Relaxed structures from a DFT study of Ge on Si's site next to interstitial O in SiO2 (P3221)

They can include metastable forms, forms that only their symmetry keeps from distorting, and reference structures, such as a clean host or a free molecule. Many lattices were held, and may come from another functional. Learned potentials proposed many of the starting structures, and made any amorphous part.

A supercell with the defect (1 Ge, 49 O and 23 Si atoms, charge -2), relaxed in r2SCAN:
73
Lattice="0 -8.5203 -5.416 0 8.5203 -5.416 9.8384 0 -5.416" pbc="T T T"
O 9.789 -1.392 -15.315
O 8.127 0.758 -13.853
O 6.42 -1.089 -13.378
O 8.763 3.232 -13.308
Si 9.544 -4.274 -12.575
Si 7.325 0.026 -12.642
Si 9.799 4.282 -12.647
O 6.305 1.104 -11.972
O 8.53 -3.317 -11.835
O 9.05 5.422 -11.824
O 8.441 -0.474 -11.615
O 5.691 3.603 -11.468
O 3.217 -0.645 -11.398
Si 6.243 2.239 -10.831
Si 8.588 6.56 -10.81
Si 3.513 -2.109 -10.726
O 6.5 -1.976 -10.745
Ge 8.358 -1.994 -10.63
O 7.704 -5.94 -10.25
O 2.8 2.525 -10.236
O 7.706 2.502 -10.199
O 2.117 -2.698 -10.149
O 7.576 5.852 -9.778
O 0.321 1.871 -9.683
O 5.246 1.779 -9.641
O 4.468 -2.078 -9.48
Si 8.688 -6.404 -9.055
Si 1.048 -2.23 -9.061
Si 6.175 -2.225 -9.134
Si 3.776 2.045 -9.037
Si 8.683 1.959 -9.027
Si 6.222 6.253 -9.021
O 7.944 -2.35 -8.937
O 0.461 -3.569 -8.402
O 8.135 0.567 -8.448
O 3.216 0.688 -8.394
O 5.92 -3.694 -8.34
O 5.696 4.895 -8.341
O 6.036 -0.997 -7.988
O 3.892 -5.362 -7.948
O 1.584 -1.27 -7.899
O 3.819 3.171 -7.883
O 8.722 3.005 -7.805
Si 4.87 -4.244 -7.282
Si 7.11 -0.029 -7.339
Si 2.377 -0.052 -7.239
Si 4.751 4.298 -7.185
O 1.386 -7.398 -6.568
O 3.903 -3.134 -6.608
O 1.362 0.993 -6.553
O 6.314 1.211 -6.649
O 3.832 5.445 -6.573
O 0.843 -4.868 -6.158
O 0.876 3.498 -6.154
O 7.965 -0.694 -6.14
O 3.347 -0.606 -6.083
O 5.618 3.628 -6.011
Si 1.332 -6.226 -5.455
Si 3.799 -2.018 -5.45
Si 1.329 2.149 -5.431
Si 6.244 2.267 -5.441
O 0.338 -1.823 -4.873
O 5.217 -1.748 -4.751
O 2.799 2.359 -4.792
O 2.788 -2.497 -4.295
O 5.286 1.7 -4.261
O 0.321 1.755 -4.233
Si 1.299 -2.248 -3.687
Si 3.832 1.963 -3.612
O 0.913 -3.647 -2.963
O 3.34 0.617 -2.876
O 1.419 -1.126 -2.5
Si 2.343 -0.029 -1.774

A supercell with the defect (1 Ge, 49 O and 23 Si atoms, charge -2), relaxed in HSE06:
73
Lattice="0 -8.5203 -5.416 0 8.5203 -5.416 9.8384 0 -5.416" pbc="T T T"
O 9.779 -1.41 -15.317
O 8.138 0.767 -13.829
O 6.436 -1.084 -13.387
O 8.773 3.241 -13.321
Si 9.804 4.283 -12.651
Si 9.551 -4.275 -12.572
Si 7.335 0.02 -12.634
O 6.314 1.086 -11.956
O 8.548 -3.33 -11.811
O 9.049 5.41 -11.821
O 8.444 -0.495 -11.615
O 5.703 3.586 -11.491
O 3.224 -0.66 -11.411
O 6.511 -1.988 -10.751
Si 6.237 2.23 -10.833
Si 8.582 6.547 -10.813
Si 3.518 -2.111 -10.723
Ge 8.361 -2.002 -10.63
O 7.686 -5.951 -10.235
O 2.782 2.522 -10.226
O 7.688 2.497 -10.184
O 2.124 -2.688 -10.134
O 7.558 5.848 -9.792
O 5.226 1.783 -9.656
O 0.304 1.867 -9.697
O 4.479 -2.065 -9.487
Si 8.683 -6.403 -9.053
Si 1.047 -2.224 -9.058
Si 6.183 -2.217 -9.142
Si 8.677 1.966 -9.024
Si 3.767 2.051 -9.037
Si 6.217 6.261 -9.022
O 7.943 -2.336 -8.945
O 0.468 -3.556 -8.387
O 8.149 0.577 -8.431
O 3.216 0.702 -8.38
O 5.924 -3.678 -8.343
O 5.689 4.912 -8.334
O 3.9 -5.344 -7.962
O 6.044 -0.984 -8.005
O 1.576 -1.25 -7.909
O 3.823 3.182 -7.894
O 8.724 3.02 -7.813
Si 4.882 -4.24 -7.289
Si 7.119 -0.033 -7.34
Si 2.376 -0.048 -7.237
Si 4.753 4.298 -7.185
O 1.39 -7.415 -6.557
O 3.923 -3.139 -6.598
O 6.323 1.196 -6.639
O 3.831 5.427 -6.553
O 1.368 0.989 -6.539
O 0.851 -4.885 -6.173
O 0.878 3.493 -6.166
O 7.967 -0.711 -6.148
O 3.344 -0.619 -6.093
O 5.626 3.613 -6.03
Si 1.326 -6.237 -5.456
Si 3.798 -2.022 -5.451
Si 1.323 2.152 -5.429
Si 6.237 2.257 -5.443
O 0.331 -1.826 -4.864
O 2.782 2.366 -4.779
O 5.203 -1.737 -4.737
O 2.779 -2.503 -4.309
O 5.265 1.701 -4.275
O 0.305 1.766 -4.242
Si 1.3 -2.243 -3.691
Si 3.824 1.975 -3.611
O 0.918 -3.633 -2.954
O 3.342 0.637 -2.862
O 1.433 -1.115 -2.518
Si 2.351 -0.03 -1.775

A supercell with the defect (1 Ge, 49 O and 23 Si atoms, charge -2), relaxed in PBEsol:
73
Lattice="0 -8.5203 -5.416 0 8.5203 -5.416 9.8384 0 -5.416" pbc="T T T"
O 9.817 -1.367 -15.312
O 8.105 0.74 -13.876
O 6.396 -1.104 -13.359
O 8.737 3.222 -13.29
Si 9.787 4.285 -12.651
Si 9.53 -4.272 -12.573
Si 7.313 0.022 -12.637
O 6.286 1.114 -11.981
O 8.506 -3.294 -11.856
O 9.046 5.453 -11.845
O 8.459 -0.45 -11.615
O 3.21 -0.623 -11.373
O 5.679 3.621 -11.446
Si 6.243 2.245 -10.826
Si 8.602 6.581 -10.801
Si 3.52 -2.105 -10.73
O 6.499 -1.934 -10.746
Ge 8.362 -1.976 -10.633
O 7.72 -5.924 -10.269
O 2.125 -2.728 -10.159
O 2.814 2.538 -10.25
O 7.72 2.516 -10.207
O 7.606 5.844 -9.76
O 0.333 1.863 -9.664
O 5.26 1.767 -9.62
O 4.471 -2.092 -9.469
Si 8.684 -6.41 -9.054
Si 1.059 -2.249 -9.062
Si 6.184 -2.23 -9.13
Si 3.774 2.038 -9.036
Si 8.684 1.953 -9.023
Si 6.23 6.24 -9.022
O 7.955 -2.36 -8.938
O 8.131 0.544 -8.467
O 0.451 -3.601 -8.428
O 3.203 0.665 -8.417
O 5.705 4.859 -8.366
O 5.937 -3.717 -8.348
O 6.025 -1.02 -7.955
O 3.877 -5.369 -7.94
O 1.593 -1.313 -7.866
O 3.8 3.156 -7.862
O 8.705 2.985 -7.778
Si 4.865 -4.243 -7.286
Si 7.106 -0.027 -7.334
Si 2.371 -0.06 -7.236
Si 4.747 4.298 -7.19
O 6.299 1.233 -6.674
O 1.369 -7.383 -6.585
O 3.885 -3.122 -6.63
O 1.339 0.995 -6.57
O 3.834 5.479 -6.611
O 0.838 -4.842 -6.139
O 7.969 -0.653 -6.108
O 3.356 -0.579 -6.064
O 0.865 3.513 -6.139
O 5.609 3.654 -5.986
Si 1.331 -6.217 -5.452
Si 3.805 -2.013 -5.454
Si 1.327 2.149 -5.432
Si 6.246 2.277 -5.443
O 0.349 -1.814 -4.891
O 5.242 -1.75 -4.772
O 2.813 2.361 -4.812
O 2.803 -2.502 -4.284
O 5.302 1.687 -4.251
O 0.336 1.744 -4.213
Si 1.299 -2.253 -3.689
Si 3.835 1.955 -3.615
O 0.913 -3.673 -2.984
O 3.34 0.595 -2.888
O 1.403 -1.141 -2.482
Si 2.335 -0.029 -1.77

A supercell with the defect (1 Ge, 49 O and 23 Si atoms, charge -2), relaxed in RPBE:
73
Lattice="0 -8.5203 -5.416 0 8.5203 -5.416 9.8384 0 -5.416" pbc="T T T"
O 8.08 0.726 -13.915
O 6.358 -1.105 -13.35
O 8.715 3.206 -13.271
Si 9.77 4.284 -12.65
Si 9.531 -4.274 -12.583
Si 7.299 0.027 -12.65
O 6.271 1.128 -11.993
O 8.498 -3.276 -11.897
O 9.029 5.467 -11.854
O 8.472 -0.425 -11.641
O 3.207 -0.597 -11.355
O 5.669 3.64 -11.426
Si 6.242 2.253 -10.824
Si 8.623 6.601 -10.794
Si 3.532 -2.093 -10.733
O 6.498 -1.878 -10.731
Ge 8.373 -1.965 -10.642
O 7.725 -5.901 -10.281
O 2.824 2.542 -10.262
O 2.148 -2.755 -10.164
O 7.73 2.527 -10.215
O 0.021 -1.358 -9.903
O 0.339 1.861 -9.653
O 7.636 5.863 -9.736
O 5.269 1.756 -9.608
O 4.471 -2.076 -9.459
Si 8.677 -6.411 -9.059
Si 1.082 -2.268 -9.063
Si 6.192 -2.242 -9.122
O 7.969 -2.426 -8.952
Si 8.685 1.945 -9.025
Si 3.773 2.032 -9.035
Si 6.235 6.237 -9.024
O 0.466 -3.633 -8.452
O 8.123 0.528 -8.479
O 5.918 -3.748 -8.361
O 3.199 0.65 -8.425
O 5.717 4.836 -8.385
O 3.843 -5.385 -7.918
O 6.05 -1.058 -7.909
O 3.78 3.156 -7.857
O 1.599 -1.343 -7.843
O 8.698 2.971 -7.768
Si 4.843 -4.249 -7.28
Si 7.109 -0.022 -7.316
Si 2.365 -0.065 -7.232
Si 4.743 4.303 -7.201
O 6.279 1.24 -6.676
O 1.348 -7.371 -6.599
O 3.853 -3.12 -6.637
O 1.323 1.002 -6.587
O 3.851 5.514 -6.638
O 0.837 -4.819 -6.124
O 8.002 -0.609 -6.084
O 0.85 3.525 -6.124
O 3.353 -0.563 -6.043
O 5.596 3.671 -5.977
Si 1.329 -6.209 -5.452
Si 3.805 -2.011 -5.45
Si 1.323 2.151 -5.435
Si 6.24 2.288 -5.439
O 0.378 -1.794 -4.896
O 5.263 -1.757 -4.798
O 2.819 2.37 -4.826
O 2.824 -2.506 -4.255
O 0.346 1.724 -4.204
O 5.307 1.687 -4.236
Si 1.305 -2.26 -3.68
Si 3.826 1.948 -3.613
O 0.905 -3.693 -2.994
O 3.327 0.572 -2.906
O 1.38 -1.156 -2.453
Si 2.322 -0.028 -1.766
